Relaxed structures from a DFT study of interstitial H in amorphous Ga-Zn oxide (Ga:Zn = 1:2)

They can include metastable forms and reference structures, such as a clean host or a free molecule. Learned potentials proposed many of the starting structures, and made any amorphous part.

A periodic cell (Ga24HO84Zn48, charge +1), relaxed in r2SCAN:
157
Lattice="12.6149 0 0 0 12.6149 0 0 0 12.6149" pbc="T T T"
Zn 6.251 1.243 0.219
Zn 4.079 5.809 0.231
Ga 1.246 7.226 0.17
O 11.251 0.517 0.624
O 4.595 12.553 0.65
Zn 11.984 2.366 0.854
O 0.986 3.423 0.894
Zn 6.596 4.041 0.895
O 1.453 12.563 0.882
O 8.306 0.738 1.049
O 8.58 4.386 1.04
Zn 10.564 6.778 1.028
O 12.329 7.613 1.078
O 9.128 8.061 1.139
O 4.428 9.237 1.187
O 5.547 5.504 1.35
O 2.527 6.638 1.348
Ga 8.135 11.499 1.517
Ga 3.06 0.218 1.65
Zn 5.008 10.878 1.79
Zn 12.47 12.554 1.941
O 6.306 2.317 2.11
Zn 3.329 8.284 2.336
O 3.208 1.898 2.484
Ga 1.597 2.849 2.541
O 9.403 10.697 2.567
O 6.627 11.378 2.562
O 0.01 1.899 2.745
Zn 8.757 5.117 2.793
Ga 0.047 8.258 2.757
Ga 9.418 8.817 2.761
Zn 8.096 1.932 2.898
O 1.629 9.105 2.87
O 10.296 6.259 3.03
O 3.179 11.59 3.013
Zn 5.209 5.605 3.187
Zn 2.131 6.005 3.197
Ga 4.9 2.237 3.292
O 11.163 8.981 3.458
O 1.707 4.239 3.722
O 3.805 6.905 3.691
O 12.555 11.835 3.716
O 7.131 5.746 3.836
Zn 10.868 10.909 3.807
Zn 1.574 10.687 3.908
O 8.918 3.495 4.019
O 0.435 6.85 4.001
O 4.713 3.89 4.084
O 8.518 0.641 4.231
Zn 6.945 12.187 4.253
O 8.451 8.536 4.354
O 5.251 0.768 4.484
Zn 12.404 1.012 4.476
Ga 11.371 6.133 4.497
Ga 7.222 7.28 4.834
Zn 3.826 12.005 4.762
O 11.645 4.338 5.009
Ga 10.209 3.186 5.329
Ga 0.831 3.875 5.298
Zn 3.747 8.004 5.259
O 3.712 10.005 5.34
O 1.111 2.059 5.389
Zn 7.691 4.466 5.414
O 10.998 1.55 5.742
Zn 0.641 7.941 5.71
O 5.744 8.031 5.655
O 10.338 10.997 5.738
Zn 9.488 0.226 5.809
Zn 8.724 9.815 5.836
O 0.717 9.897 5.779
Ga 4.759 3.885 5.92
Zn 5.572 9.956 5.941
O 7.165 11.032 5.856
O 11.249 7.109 6.094
O 6.463 3.135 6.186
O 2.778 12.362 6.338
Zn 5.382 1.302 6.366
O 7.644 6.274 6.412
O 3.807 2.466 6.529
O 2.331 7.405 6.456
Ga 2.293 1.465 6.692
O 4.459 5.489 6.718
Ga 11.877 10.557 6.75
O 9.236 3.768 6.815
O 1.368 4.647 6.836
Zn 2.389 10.483 6.852
Zn 9.289 7.049 7.062
Ga 2.708 5.831 7.282
Zn 5.868 6.712 7.27
Zn 7.862 2.474 7.421
O 8.549 0.586 7.51
Zn 12.061 1.407 7.503
O 8.675 8.863 7.6
O 12.577 12.06 7.603
O 5.257 10.485 7.849
Zn 7.229 11.71 7.759
O 5.668 0.315 7.933
H 5.036 11.459 7.925
Zn 11.722 7.294 8.017
O 1.268 1.933 8.148
O 11.399 9.345 8.077
O 2.59 9.56 8.536
Zn 10.114 4.248 8.581
O 10.08 6.293 8.628
O 10.654 2.046 8.735
Zn 1.121 3.923 8.754
O 5.518 7.924 8.757
Ga 4.345 9.36 8.997
Ga 9.695 9.847 8.95
O 10.325 11.605 9.046
Ga 9.511 0.676 9.13
O 2.65 5.377 9.082
Zn 7.239 8.808 9.092
O 7.134 2.378 9.178
O 7.852 10.642 9.316
O 11.892 4.288 9.399
Ga 12.122 11.831 9.4
Ga 5.625 1.342 9.481
O 4.088 2.287 9.622
O 0.194 7.276 9.584
O 5.88 5.002 9.793
Zn 2.333 1.473 9.855
Zn 4.112 4.201 10.054
Zn 9.272 6.745 10.335
Zn 2.2 6.892 10.258
Zn 12.05 8.886 10.317
Zn 2.116 10.281 10.312
Zn 11.856 2.526 10.358
Ga 7.09 3.762 10.376
O 8.796 4.489 10.389
O 12.301 0.648 10.498
Zn 5.879 6.775 10.531
O 10.063 8.835 10.511
O 1.255 2.954 10.623
Zn 12.023 5.766 10.604
O 0.215 10.604 10.566
O 2.532 12.306 10.63
O 7.602 7.696 10.72
O 4.262 10.066 10.708
O 5.969 0.224 10.941
O 8.916 0.581 10.856
Zn 7.579 11.702 10.954
O 4.132 7.007 11.265
Zn 4.287 11.954 11.373
O 1.879 8.473 11.563
O 1.059 5.732 11.682
Zn 0.867 12.463 11.736
O 3.582 4.184 11.942
O 10.495 5.931 11.88
O 6.691 2.937 11.96
Ga 1.802 4.026 11.989
O 10.568 2.783 12.109
Ga 9.522 4.335 12.099
Zn 3.891 8.735 12.087
Zn 8.629 8.905 12.061
Ga 9.704 1.043 12.43
O 7.946 10.654 12.509

A periodic cell (Ga24HO84Zn48, charge +1), relaxed in HSE06:
157
Lattice="12.6149 0 0 0 12.6149 0 0 0 12.6149" pbc="T T T"
Zn 6.253 1.248 0.219
Zn 4.073 5.803 0.231
Ga 1.245 7.217 0.17
O 11.227 0.531 0.643
O 4.585 12.546 0.653
Zn 11.964 2.378 0.869
O 0.985 3.414 0.886
Zn 6.603 4.037 0.906
O 1.458 12.569 0.873
O 8.3 0.733 1.039
O 8.583 4.391 1.044
Zn 10.563 6.78 1.032
O 12.329 7.616 1.067
O 9.123 8.058 1.148
O 4.421 9.234 1.183
O 5.538 5.493 1.349
O 2.518 6.637 1.348
Ga 8.135 11.5 1.514
Ga 3.057 0.219 1.652
Zn 5.018 10.873 1.768
Zn 12.477 12.565 1.923
O 6.304 2.312 2.121
Zn 3.316 8.286 2.33
O 3.209 1.899 2.481
Ga 1.6 2.852 2.529
O 9.399 10.695 2.56
O 6.63 11.367 2.557
O 0.017 1.906 2.741
Ga 0.038 8.254 2.746
Zn 8.766 5.113 2.803
Ga 9.408 8.824 2.76
Zn 8.095 1.929 2.907
O 1.613 9.105 2.864
O 10.312 6.241 3.033
O 3.153 11.601 3.017
Zn 5.211 5.606 3.186
Zn 2.13 6.008 3.201
Ga 4.898 2.233 3.297
O 11.155 8.975 3.442
O 1.703 4.236 3.713
O 3.804 6.91 3.685
O 12.532 11.844 3.698
O 7.133 5.748 3.84
Zn 10.862 10.896 3.809
Zn 1.544 10.698 3.877
O 8.924 3.497 4.035
O 0.431 6.856 3.99
O 4.718 3.883 4.088
O 8.512 0.635 4.231
Zn 6.945 12.177 4.249
O 8.451 8.532 4.354
O 5.249 0.765 4.486
Zn 12.398 1.022 4.464
Ga 11.38 6.134 4.501
Ga 7.228 7.276 4.835
Zn 3.824 11.999 4.756
O 11.65 4.341 5.014
Ga 10.215 3.196 5.34
Ga 0.834 3.871 5.288
Zn 3.753 8.005 5.256
O 3.739 10.008 5.343
O 1.105 2.06 5.387
Zn 7.691 4.462 5.418
O 10.995 1.557 5.734
Zn 0.643 7.946 5.701
O 5.752 8.018 5.656
O 10.343 10.997 5.739
Zn 9.489 0.23 5.807
Zn 8.729 9.811 5.84
O 0.711 9.903 5.778
Ga 4.759 3.883 5.921
O 7.172 11.026 5.857
Zn 5.587 9.938 5.966
O 11.265 7.103 6.098
O 6.459 3.137 6.194
O 2.777 12.37 6.331
Zn 5.369 1.307 6.37
O 7.652 6.274 6.408
O 2.331 7.396 6.445
O 3.8 2.469 6.519
Ga 2.291 1.467 6.681
O 4.457 5.48 6.722
O 9.243 3.767 6.824
O 1.378 4.64 6.821
Zn 2.398 10.484 6.833
Ga 11.877 10.559 6.753
Zn 9.291 7.048 7.068
Ga 2.706 5.827 7.273
Zn 5.867 6.708 7.265
Zn 7.864 2.479 7.429
O 8.56 0.593 7.517
Zn 12.063 1.401 7.498
O 8.685 8.864 7.608
O 12.565 12.056 7.612
Zn 7.24 11.719 7.753
O 5.674 0.316 7.933
O 5.274 10.493 7.863
H 5.061 11.464 7.938
Zn 11.706 7.314 8.04
O 1.272 1.932 8.137
O 11.395 9.353 8.076
O 2.613 9.562 8.519
Zn 10.115 4.258 8.591
O 10.074 6.299 8.638
O 10.664 2.034 8.737
Zn 1.119 3.924 8.743
O 5.528 7.932 8.753
Ga 4.358 9.365 8.996
Ga 9.701 9.848 8.957
Ga 9.524 0.671 9.131
O 2.642 5.381 9.071
Zn 7.249 8.814 9.1
O 10.328 11.602 9.057
O 7.127 2.386 9.181
O 7.862 10.647 9.312
O 11.893 4.285 9.399
Ga 12.119 11.831 9.407
Ga 5.631 1.34 9.48
O 4.099 2.285 9.617
O 0.179 7.283 9.607
Zn 2.341 1.481 9.843
O 5.881 5 9.805
Zn 4.112 4.199 10.057
Zn 9.271 6.747 10.349
Zn 2.192 6.883 10.265
Zn 2.127 10.288 10.28
Zn 11.863 2.518 10.353
Ga 7.086 3.761 10.382
O 8.788 4.488 10.401
Zn 12.046 8.891 10.357
O 12.299 0.638 10.51
Zn 5.876 6.777 10.526
O 10.062 8.844 10.518
O 1.255 2.952 10.616
Zn 12.022 5.76 10.608
O 0.231 10.606 10.559
O 2.541 12.31 10.616
O 7.602 7.7 10.724
O 4.254 10.065 10.703
O 5.97 0.225 10.94
O 8.925 0.583 10.853
Zn 7.589 11.706 10.952
O 4.133 7.006 11.269
Zn 4.289 11.955 11.371
O 1.872 8.464 11.57
O 1.055 5.724 11.689
Zn 0.886 12.44 11.724
O 3.568 4.184 11.938
O 10.489 5.926 11.883
O 6.683 2.943 11.962
Ga 1.794 4.018 11.983
O 10.557 2.788 12.116
Ga 9.517 4.336 12.103
Zn 3.878 8.735 12.082
Zn 8.614 8.905 12.074
Ga 9.699 1.048 12.428
O 7.94 10.658 12.51

A periodic cell (Ga24HO84Zn48, charge -1), relaxed in r2SCAN:
157
Lattice="12.6149 0 0 0 12.6149 0 0 0 12.6149" pbc="T T T"
O 8.169 11.008 0.049
Zn 5.86 1.33 0.19
Zn 4.127 5.829 0.267
O 11.487 0.464 0.404
O 4.538 12.576 0.688
Zn 12.073 2.408 0.832
O 1.152 3.282 0.891
Zn 10.581 6.941 0.899
O 12.357 7.777 0.914
Zn 6.617 3.995 0.975
O 8.565 4.385 1.038
O 1.438 12.413 1.001
O 4.585 9.345 1.147
O 2.506 6.744 1.193
O 9.123 8.182 1.172
O 8.749 0.892 1.381
O 5.509 5.409 1.441
Ga 3.025 0.177 1.727
Ga 8.26 11.714 1.72
Zn 5.076 10.943 1.921
Zn 12.416 12.592 1.983
O 6.304 2.267 2.134
Zn 3.326 8.374 2.104
O 3.196 1.85 2.575
Ga 1.607 2.838 2.621
Ga 0.11 8.318 2.623
O 6.661 11.615 2.612
O 12.57 1.939 2.738
Zn 8.766 5.175 2.781
Ga 9.439 8.832 2.835
O 1.676 9.195 2.812
O 9.37 10.732 2.792
O 10.296 6.341 2.922
Zn 8.169 2.006 2.954
Zn 2.14 6.072 3.047
O 3.271 11.534 3.053
Ga 4.914 2.224 3.331
Zn 5.187 5.643 3.266
O 11.231 9.015 3.385
O 3.787 7.01 3.559
O 1.698 4.331 3.67
O 0.466 6.875 3.801
O 12.563 11.906 3.757
O 7.146 5.758 3.861
Zn 1.57 10.728 3.936
Zn 10.94 10.889 3.895
O 8.919 3.58 4.038
O 4.71 3.881 4.102
O 8.45 0.797 4.424
Ga 11.392 6.226 4.38
O 8.479 8.501 4.421
Zn 6.946 12.254 4.386
O 5.226 0.789 4.548
Zn 12.392 1.083 4.513
Zn 3.859 12.008 4.818
Ga 7.213 7.276 4.89
O 11.599 4.418 4.963
Zn 3.683 8.104 5.141
O 1.143 2.21 5.25
Ga 0.801 4.019 5.26
Ga 10.191 3.238 5.359
Zn 7.635 4.458 5.463
O 3.737 10.088 5.489
O 5.675 8.047 5.561
Zn 0.65 7.955 5.66
O 10.995 1.601 5.781
O 0.69 9.941 5.751
O 10.336 11.008 5.784
Zn 9.487 0.224 5.898
Ga 4.709 3.873 5.942
O 11.462 7.242 5.908
Zn 8.725 9.802 5.9
O 7.155 11.026 5.889
Zn 5.58 9.938 6.085
O 2.532 12.45 6.139
O 6.411 3.115 6.227
Zn 5.343 1.3 6.43
O 2.333 7.479 6.399
O 7.34 6.232 6.481
Ga 2.209 1.553 6.625
O 3.775 2.469 6.602
O 4.303 5.484 6.607
O 9.156 3.723 6.838
O 1.3 4.734 6.832
Ga 11.857 10.526 6.783
Zn 2.287 10.65 6.862
Zn 5.532 6.853 7.217
Ga 2.636 5.929 7.315
Zn 7.81 2.383 7.438
O 8.502 0.505 7.58
Zn 11.984 1.388 7.573
O 12.534 12.043 7.62
O 8.693 8.985 7.668
Zn 8.44 7.006 7.799
Zn 11.367 7.246 7.801
Zn 7.047 11.643 7.837
O 5.492 0.174 7.902
O 5.719 9.888 8.034
O 1.18 1.979 8.081
O 11.383 9.377 8.164
Zn 9.985 4.189 8.647
O 9.928 6.208 8.633
O 2.524 9.893 8.573
Zn 1.038 3.978 8.737
O 4.455 7.508 8.726
O 10.582 1.982 8.798
Ga 4.231 9.365 8.928
O 2.609 5.339 9.093
Zn 7.106 9.089 9.124
Ga 9.68 9.88 9.089
Ga 9.436 0.617 9.206
O 7.016 2.194 9.179
O 0.012 7.084 9.22
O 10.358 11.616 9.264
Ga 5.463 1.193 9.431
O 11.792 4.228 9.373
Ga 12.175 11.775 9.43
O 7.893 10.832 9.459
O 7.439 7.275 9.576
O 3.915 2.099 9.661
O 5.758 4.708 9.694
Zn 2.099 1.357 9.879
Zn 0.065 8.777 9.913
Zn 3.979 4.002 9.983
Zn 5.766 6.546 10.134
Zn 2.919 6.945 10.185
O 12.556 0.675 10.368
Zn 11.829 2.509 10.362
Ga 7.011 3.575 10.384
O 8.727 4.248 10.409
Zn 9.282 6.929 10.38
Zn 11.974 5.79 10.471
Zn 2.221 10.268 10.53
O 1.215 2.998 10.592
O 9.691 8.832 10.631
O 0.229 10.53 10.592
O 4.305 9.984 10.718
O 2.493 12.258 10.817
O 5.877 0.204 10.971
O 8.902 0.746 10.965
O 1.794 8.259 11.146
Zn 7.574 11.864 11.078
O 4.482 7.083 11.446
Zn 4.262 11.855 11.425
O 3.493 4.347 11.843
O 0.725 5.616 11.825
O 10.356 5.983 11.813
H 6.865 8.746 11.788
Zn 0.76 12.411 11.864
O 6.532 2.906 12.018
Ga 1.73 4.074 11.962
Ga 9.5 4.335 12.085
Zn 5.212 8.796 12.051
O 10.643 2.828 12.172
Zn 8.524 9.169 12.217
Ga 9.816 1.067 12.498
Ga 1.216 7.216 12.564

A periodic cell (Ga24HO84Zn48, charge -1), relaxed in HSE06:
157
Lattice="12.6149 0 0 0 12.6149 0 0 0 12.6149" pbc="T T T"
O 8.162 11.016 0.056
Zn 5.849 1.335 0.191
Zn 4.12 5.825 0.266
O 11.481 0.475 0.401
O 4.529 12.573 0.692
Zn 12.065 2.414 0.836
O 1.148 3.282 0.885
Zn 10.577 6.939 0.906
O 12.353 7.779 0.906
Zn 6.62 3.991 0.979
O 8.563 4.391 1.04
O 1.44 12.419 0.994
O 2.497 6.749 1.189
O 9.115 8.178 1.182
O 4.606 9.332 1.171
O 8.756 0.888 1.381
O 5.497 5.395 1.439
Ga 3.02 0.182 1.724
Ga 8.261 11.717 1.723
Zn 5.073 10.95 1.92
Zn 12.422 12.602 1.971
O 6.299 2.26 2.14
Zn 3.317 8.373 2.101
O 3.196 1.852 2.568
Ga 1.608 2.842 2.608
Ga 0.1 8.314 2.612
O 6.667 11.604 2.613
O 12.577 1.943 2.733
Zn 8.772 5.168 2.79
Ga 9.427 8.843 2.833
O 1.659 9.197 2.796
O 9.376 10.732 2.781
O 10.313 6.316 2.922
Zn 8.171 1.998 2.959
Zn 2.137 6.075 3.047
O 3.255 11.544 3.051
Ga 4.911 2.219 3.333
Zn 5.191 5.641 3.262
O 11.221 9.005 3.373
O 3.785 7.009 3.556
O 1.693 4.326 3.661
O 12.543 11.909 3.743
O 0.465 6.881 3.791
O 7.148 5.763 3.868
Zn 1.547 10.733 3.909
Zn 10.937 10.871 3.904
O 8.922 3.577 4.051
O 4.714 3.873 4.104
O 8.45 0.783 4.42
Ga 11.403 6.222 4.379
O 8.476 8.501 4.42
Zn 6.944 12.247 4.385
O 5.222 0.786 4.549
Zn 12.387 1.088 4.502
Zn 3.849 12.006 4.813
Ga 7.218 7.274 4.894
O 11.604 4.415 4.963
Zn 3.693 8.101 5.14
O 1.141 2.204 5.25
Ga 0.803 4.009 5.25
Ga 10.195 3.244 5.366
Zn 7.64 4.458 5.476
O 3.757 10.089 5.487
O 5.681 8.037 5.565
Zn 0.655 7.958 5.654
O 10.994 1.606 5.775
O 0.687 9.944 5.752
O 10.341 11.007 5.788
Zn 9.487 0.229 5.899
Ga 4.712 3.868 5.938
O 11.478 7.225 5.91
Zn 8.726 9.803 5.906
O 7.154 11.022 5.891
Zn 5.59 9.919 6.109
O 6.41 3.115 6.232
O 2.544 12.455 6.151
Zn 5.327 1.304 6.431
O 2.338 7.466 6.39
O 7.351 6.238 6.482
Ga 2.208 1.555 6.621
O 3.767 2.474 6.59
O 4.304 5.472 6.608
O 9.162 3.72 6.843
O 1.306 4.725 6.815
Ga 11.859 10.528 6.787
Zn 2.3 10.643 6.847
Zn 5.528 6.84 7.212
Ga 2.636 5.917 7.301
Zn 7.81 2.386 7.448
O 8.511 0.512 7.586
Zn 11.985 1.385 7.571
O 12.527 12.041 7.624
O 8.699 8.995 7.678
Zn 8.427 7.022 7.814
Zn 11.357 7.25 7.805
Zn 7.052 11.648 7.835
O 5.507 0.187 7.906
O 1.182 1.979 8.073
O 5.73 9.885 8.055
O 11.386 9.383 8.164
O 9.917 6.215 8.634
O 2.546 9.893 8.562
Zn 1.036 3.978 8.727
Zn 9.982 4.202 8.655
O 4.465 7.51 8.73
O 10.589 1.969 8.801
Ga 4.241 9.361 8.936
O 2.606 5.342 9.079
Ga 9.688 9.883 9.089
Ga 9.447 0.608 9.208
O 7.01 2.205 9.185
O 12.604 7.086 9.231
Zn 7.118 9.108 9.166
O 10.367 11.612 9.267
Ga 5.469 1.197 9.435
O 11.791 4.224 9.368
Ga 12.178 11.777 9.43
O 7.905 10.851 9.458
O 7.436 7.282 9.584
O 3.922 2.097 9.658
O 5.758 4.709 9.709
Zn 2.102 1.363 9.879
Zn 0.072 8.773 9.924
Zn 3.98 3.999 9.988
Zn 5.767 6.546 10.136
Zn 2.926 6.943 10.182
O 12.563 0.67 10.366
Zn 11.831 2.503 10.354
Ga 7.008 3.576 10.391
O 8.721 4.243 10.42
Zn 9.283 6.936 10.382
Zn 11.97 5.781 10.474
Zn 2.229 10.276 10.505
O 1.212 3 10.589
O 9.682 8.841 10.631
O 0.24 10.536 10.587
O 4.3 9.984 10.721
O 2.497 12.259 10.814
O 5.876 0.21 10.975
O 8.916 0.744 10.963
O 1.787 8.249 11.142
Zn 7.581 11.874 11.079
O 4.484 7.081 11.449
Zn 4.263 11.858 11.423
H 6.862 8.774 11.737
O 3.473 4.355 11.837
O 0.715 5.613 11.833
O 10.345 5.982 11.818
Zn 0.764 12.387 11.856
O 6.518 2.911 12.018
Ga 1.717 4.075 11.958
Ga 9.495 4.337 12.09
Zn 5.199 8.794 12.063
O 10.634 2.834 12.18
Zn 8.533 9.183 12.23
Ga 9.816 1.073 12.499
Ga 1.211 7.212 12.561

A periodic cell (Ga24O84Zn48), relaxed in r2SCAN:
156
Lattice="12.6149 0 0 0 12.6149 0 0 0 12.6149" pbc="T T T"
Zn 5.889 1.324 0.139
Ga 1.284 7.245 0.08
Zn 4.155 5.731 0.247
O 11.458 0.454 0.401
O 4.539 12.553 0.616
Zn 12.055 2.385 0.819
O 1.032 3.452 0.914
O 1.437 12.476 0.935
Zn 6.649 3.99 0.953
O 8.61 4.404 1.036
Zn 10.63 6.772 1.008
O 12.374 7.677 0.989
O 9.285 8.169 1.112
O 4.478 9.274 1.123
O 8.665 0.823 1.279
O 2.562 6.667 1.272
O 5.587 5.447 1.405
Ga 8.245 11.639 1.646
Ga 3.034 0.179 1.666
Zn 5.048 10.897 1.793
Zn 12.431 12.57 1.951
O 6.311 2.246 2.082
Zn 3.362 8.31 2.257
O 3.195 1.864 2.492
O 6.651 11.489 2.533
Ga 1.6 2.844 2.572
O 12.591 1.915 2.711
Ga 0.122 8.274 2.692
O 9.432 10.684 2.658
Zn 8.79 5.11 2.813
Ga 9.491 8.792 2.814
O 1.683 9.156 2.835
Zn 8.16 1.942 2.905
O 10.302 6.314 2.989
O 3.247 11.536 2.996
Zn 2.17 6.009 3.113
Zn 5.233 5.621 3.234
Ga 4.912 2.208 3.27
O 11.249 8.986 3.437
O 3.819 6.943 3.631
O 1.727 4.267 3.705
O 12.556 11.883 3.723
O 7.179 5.729 3.877
O 0.489 6.83 3.854
Zn 1.569 10.726 3.902
Zn 10.921 10.888 3.867
O 8.917 3.505 4.025
O 4.732 3.861 4.046
O 8.49 0.668 4.295
Zn 6.933 12.194 4.293
O 8.505 8.496 4.375
O 5.243 0.762 4.476
Zn 12.372 1.057 4.481
Ga 11.417 6.198 4.45
Zn 3.865 11.986 4.754
Ga 7.265 7.263 4.878
O 11.603 4.383 4.974
Zn 3.727 8.074 5.187
O 1.082 2.158 5.307
Ga 0.803 3.97 5.275
Ga 10.19 3.21 5.353
O 3.757 10.065 5.434
Zn 7.651 4.446 5.462
O 5.732 8.046 5.523
Zn 0.694 7.941 5.689
O 0.699 9.923 5.728
O 10.969 1.565 5.76
O 7.177 11.029 5.847
O 10.337 10.992 5.758
Zn 9.45 0.205 5.858
Ga 4.719 3.841 5.883
Zn 8.729 9.794 5.855
O 11.523 7.192 5.991
Zn 5.602 9.938 6.034
O 2.57 12.425 6.11
O 6.423 3.094 6.184
Zn 5.346 1.269 6.362
O 2.374 7.46 6.432
O 3.776 2.439 6.527
O 7.42 6.239 6.492
Ga 2.22 1.513 6.619
O 4.348 5.449 6.572
Ga 11.871 10.524 6.749
O 9.168 3.74 6.829
O 1.317 4.723 6.823
Zn 2.306 10.629 6.807
Zn 5.602 6.81 7.152
Ga 2.693 5.884 7.29
Zn 7.802 2.402 7.421
O 8.486 0.519 7.545
Zn 11.998 1.398 7.526
O 8.655 8.956 7.626
O 12.55 12.045 7.584
Zn 8.493 6.99 7.846
Zn 7.043 11.646 7.81
O 5.53 0.221 7.88
Zn 11.51 7.242 7.889
O 5.701 9.977 7.986
O 1.205 1.957 8.089
O 11.351 9.377 8.124
O 2.517 9.827 8.495
Zn 10.031 4.206 8.627
O 4.633 7.528 8.632
Zn 1.078 3.936 8.717
O 10.003 6.253 8.682
O 10.592 2.027 8.759
Ga 4.228 9.33 8.857
Zn 7.034 9.049 9.006
Ga 9.636 9.917 8.977
O 2.622 5.297 9.064
Ga 9.435 0.664 9.158
O 7.062 2.236 9.18
O 10.335 11.644 9.153
Ga 5.503 1.235 9.406
O 11.841 4.268 9.373
O 0.102 7.229 9.427
O 7.907 10.75 9.441
Ga 12.145 11.822 9.385
O 3.949 2.127 9.641
O 5.787 4.765 9.715
O 7.487 7.366 9.775
Zn 2.139 1.371 9.864
Zn 4.03 4.025 10.031
Zn 5.692 6.625 10.117
Zn 12.126 8.874 10.097
Zn 11.839 2.527 10.343
Zn 2.415 6.816 10.255
O 12.501 0.694 10.355
Ga 7.043 3.629 10.373
O 8.756 4.331 10.396
Zn 9.298 6.886 10.439
Zn 2.09 10.271 10.357
Zn 12.03 5.783 10.521
O 1.224 2.986 10.615
O 10.025 8.851 10.551
O 4.293 10.002 10.62
O 0.142 10.585 10.605
O 2.461 12.238 10.725
O 5.894 0.196 10.929
O 8.909 0.689 10.919
Zn 7.567 11.821 11.031
O 4.233 6.922 11.329
Zn 4.244 11.863 11.322
O 1.963 8.426 11.429
O 1.053 5.739 11.63
O 10.451 5.952 11.841
Zn 0.743 12.402 11.812
O 3.58 4.134 11.945
O 6.625 2.901 11.999
Ga 1.795 4.039 11.977
Zn 4.033 8.695 12.013
O 10.632 2.805 12.136
Ga 9.519 4.32 12.076
Zn 9.219 9.348 12.235
Ga 9.801 1.05 12.455
O 8.183 10.872 12.582

A periodic cell (Ga24HO84Zn48, charge +1), relaxed in r2SCAN:
157
Lattice="12.6149 0 0 0 12.6149 0 0 0 12.6149" pbc="T T T"
Zn 5.962 1.312 0.174
Zn 4.1 5.79 0.24
Ga 1.248 7.247 0.156
O 11.48 0.488 0.428
O 4.573 12.493 0.675
Zn 12.074 2.383 0.823
O 1.037 3.465 0.918
Zn 6.633 4.022 0.914
O 1.496 12.407 0.91
O 8.605 4.393 1.007
Zn 10.544 6.816 0.97
O 12.322 7.624 1.057
O 9.11 8.09 1.125
O 8.633 0.781 1.192
O 4.428 9.266 1.182
O 5.581 5.495 1.341
O 2.534 6.672 1.338
Zn 5.353 10.791 1.508
Ga 8.246 11.589 1.54
Ga 3.061 0.107 1.743
Zn 12.501 12.547 1.94
O 6.331 2.259 2.079
Zn 3.317 8.324 2.338
O 3.259 1.876 2.417
Ga 1.66 2.826 2.535
O 6.692 11.523 2.521
O 9.436 10.668 2.557
O 0.055 1.885 2.722
Ga 0.044 8.242 2.744
Zn 8.781 5.117 2.766
Ga 9.439 8.789 2.771
Zn 8.174 1.916 2.866
O 1.617 9.111 2.893
O 10.291 6.295 3.019
Zn 5.232 5.623 3.171
Zn 2.143 5.995 3.166
Ga 4.924 2.21 3.265
O 2.922 11.744 3.278
O 11.18 8.973 3.48
O 1.759 4.222 3.716
O 3.814 6.916 3.665
O 12.449 11.868 3.726
O 7.157 5.749 3.816
Zn 1.423 10.696 3.92
Zn 10.813 10.901 3.855
O 8.947 3.509 4.005
O 4.755 3.88 4.035
O 0.441 6.818 3.966
O 8.507 0.687 4.295
Zn 6.95 12.205 4.276
O 8.464 8.554 4.365
O 5.238 0.764 4.497
Zn 12.383 1.043 4.474
Ga 11.373 6.117 4.482
Ga 7.249 7.279 4.818
Zn 3.922 11.931 4.848
O 11.661 4.316 4.983
Zn 3.791 7.989 5.246
Ga 10.211 3.181 5.337
Ga 0.854 3.866 5.273
O 1.175 2.032 5.359
Zn 7.727 4.479 5.396
O 3.777 10.031 5.473
O 5.756 8.005 5.617
Zn 0.597 7.902 5.688
O 10.995 1.55 5.763
O 0.704 9.892 5.78
O 10.318 11.008 5.775
O 7.157 11.071 5.847
Zn 9.439 0.227 5.881
Ga 4.771 3.943 5.866
Zn 8.685 9.847 5.869
O 11.301 7.098 6.085
Zn 5.643 9.895 6.106
O 6.479 3.194 6.19
Zn 5.507 1.415 6.327
O 7.654 6.277 6.402
O 2.327 7.473 6.445
O 3.849 2.526 6.509
O 4.442 5.542 6.644
Ga 2.322 1.609 6.745
O 3.005 12.438 6.669
O 9.235 3.768 6.821
O 1.391 4.668 6.796
Zn 2.365 10.187 6.85
Ga 11.856 10.566 6.767
Zn 9.228 7.091 7.135
Ga 2.711 5.876 7.26
Zn 5.876 6.721 7.27
H 3.797 12.452 7.273
Zn 12.03 1.416 7.525
Zn 7.877 2.49 7.461
O 8.456 0.561 7.563
O 8.667 8.91 7.629
O 0.011 12.07 7.551
Zn 7.008 11.709 7.845
O 5.454 0.325 7.858
Zn 11.704 7.299 8.015
O 5.706 10.18 8.009
O 1.221 2.005 8.136
O 11.393 9.353 8.094
Zn 10.057 4.266 8.623
O 2.67 9.555 8.593
O 10.054 6.323 8.661
O 10.612 2.029 8.754
Zn 1.11 3.984 8.752
O 5.421 7.744 8.818
Zn 7.111 8.943 9.01
Ga 4.438 9.364 9.012
Ga 9.674 9.903 8.997
O 10.397 11.638 9.032
Ga 9.478 0.638 9.143
O 2.645 5.403 9.055
O 7.015 2.342 9.152
Ga 5.484 1.327 9.417
O 11.867 4.313 9.361
O 7.946 10.726 9.409
Ga 12.196 11.853 9.359
O 3.954 2.274 9.616
O 0.199 7.294 9.57
O 5.871 4.954 9.846
Zn 2.181 1.451 9.918
Zn 4.091 4.185 10.052
Zn 11.843 2.549 10.334
Zn 2.233 6.911 10.253
Zn 9.291 6.917 10.346
Zn 12.049 8.907 10.295
O 12.494 0.708 10.373
Ga 7.063 3.69 10.388
O 8.793 4.354 10.362
Zn 2.136 10.273 10.352
Zn 5.892 6.754 10.52
O 10.072 8.88 10.549
O 1.217 3.03 10.628
Zn 12.024 5.781 10.578
O 0.216 10.621 10.564
O 7.571 7.791 10.693
O 4.304 10.049 10.738
O 2.5 12.281 10.658
O 5.892 0.255 10.916
O 8.946 0.601 10.901
Zn 7.545 11.782 10.998
O 4.13 6.975 11.293
Zn 4.246 11.933 11.354
O 1.893 8.493 11.558
O 1.054 5.759 11.672
O 10.464 5.956 11.827
Zn 0.785 12.401 11.792
O 6.647 2.904 11.986
Ga 1.81 4.064 11.994
O 3.591 4.169 11.951
O 10.641 2.811 12.116
Ga 9.536 4.335 12.058
Zn 3.913 8.704 12.081
Zn 8.526 8.967 12.072
Ga 9.834 1.056 12.424
O 7.819 10.713 12.579
